Relaxed structures: Na2YSe2F

In Na2YSe2F, every Se atom was replaced by S or Te. Each began in the structure of Na2YSe2F, and the atoms and the lattice relaxed within its symmetry.

Na2YSe2F (Cmmm), unstable to distortion according to a learned potential, relaxed in RPBE (GPAW):
{"group": "Cmmm", "cell": {"a": 7.713, "b": 8.751, "c": 4.493}, "sites": [["F", "2c", 0, 0.5, 0.5], ["Na", "4j", 0, 0.191, 0.5], ["Se", "4e", 0.25, 0.25, 0], ["Y", "2b", 0, 0.5, 0]]}

Na2YSe2F (Cmmm), unstable to distortion according to a learned potential, relaxed in r2SCAN (VASP):
{"group": "Cmmm", "cell": {"a": 7.604, "b": 8.577, "c": 4.42}, "sites": [["F", "2c", 0, 0.5, 0.5], ["Na", "4j", 0, 0.1928, 0.5], ["Se", "4e", 0.25, 0.25, 0], ["Y", "2b", 0, 0.5, 0]]}

Na2YS2F (Cmmm), unstable to distortion according to a learned potential, relaxed in RPBE (GPAW):
{"group": "Cmmm", "cell": {"a": 7.313, "b": 8.406, "c": 4.454}, "sites": [["F", "2c", 0, 0.5, 0.5], ["Na", "4j", 0, 0.1915, 0.5], ["S", "4e", 0.25, 0.25, 0], ["Y", "2b", 0, 0.5, 0]]}

Na2YS2F (Cmmm), unstable to distortion according to a learned potential, relaxed in r2SCAN (VASP):
{"group": "Cmmm", "cell": {"a": 7.224, "b": 8.262, "c": 4.388}, "sites": [["F", "2c", 0, 0.5, 0.5], ["Na", "4j", 0, 0.1946, 0.5], ["S", "4e", 0.25, 0.25, 0], ["Y", "2b", 0, 0.5, 0]]}

Na2YTe2F (Cmmm), unstable to distortion according to a learned potential, relaxed in PBEsol (Quantum ESPRESSO):
{"group": "Cmmm", "cell": {"a": 8.279, "b": 9.056, "c": 4.455}, "sites": [["F", "2c", 0, 0.5, 0.5], ["Na", "4j", 0, 0.1874, 0.5], ["Te", "4e", 0.25, 0.25, 0], ["Y", "2b", 0, 0.5, 0]]}

Na2YTe2F (Cmmm), unstable to distortion according to a learned potential, relaxed in RPBE (GPAW):
{"group": "Cmmm", "cell": {"a": 8.442, "b": 9.318, "c": 4.565}, "sites": [["F", "2c", 0, 0.5, 0.5], ["Na", "4j", 0, 0.1899, 0.5], ["Te", "4e", 0.25, 0.25, 0], ["Y", "2b", 0, 0.5, 0]]}

Na2YTe2F (Cmmm), unstable to distortion according to a learned potential, relaxed in r2SCAN (VASP):
{"group": "Cmmm", "cell": {"a": 8.347, "b": 9.135, "c": 4.491}, "sites": [["F", "2c", 0, 0.5, 0.5], ["Na", "4j", 0, 0.1912, 0.5], ["Te", "4e", 0.25, 0.25, 0], ["Y", "2b", 0, 0.5, 0]]}

Na2YS2F (Cmmm), held on the lattice of Na2YSe2F, relaxed in PBEsol (Quantum ESPRESSO):
{"group": "Cmmm", "cell": {"a": 7.554, "b": 8.528, "c": 4.398}, "sites": [["F", "2c", 0, 0.5, 0.5], ["Na", "4j", 0, 0.1938, 0.5], ["S", "4e", 0.25, 0.25, 0], ["Y", "2b", 0, 0.5, 0]]}

Na2YS2F (Cmmm), held on the lattice of Na2YSe2F, relaxed in RPBE (GPAW):
{"group": "Cmmm", "cell": {"a": 7.713, "b": 8.751, "c": 4.493}, "sites": [["F", "2c", 0, 0.5, 0.5], ["Na", "4j", 0, 0.1945, 0.5], ["S", "4e", 0.25, 0.25, 0], ["Y", "2b", 0, 0.5, 0]]}

Na2YS2F (Cmmm), held on the lattice of Na2YSe2F, relaxed in r2SCAN (VASP):
{"group": "Cmmm", "cell": {"a": 7.604, "b": 8.575, "c": 4.42}, "sites": [["F", "2c", 0, 0.5, 0.5], ["Na", "4j", 0, 0.1955, 0.5], ["S", "4e", 0.25, 0.25, 0], ["Y", "2b", 0, 0.5, 0]]}
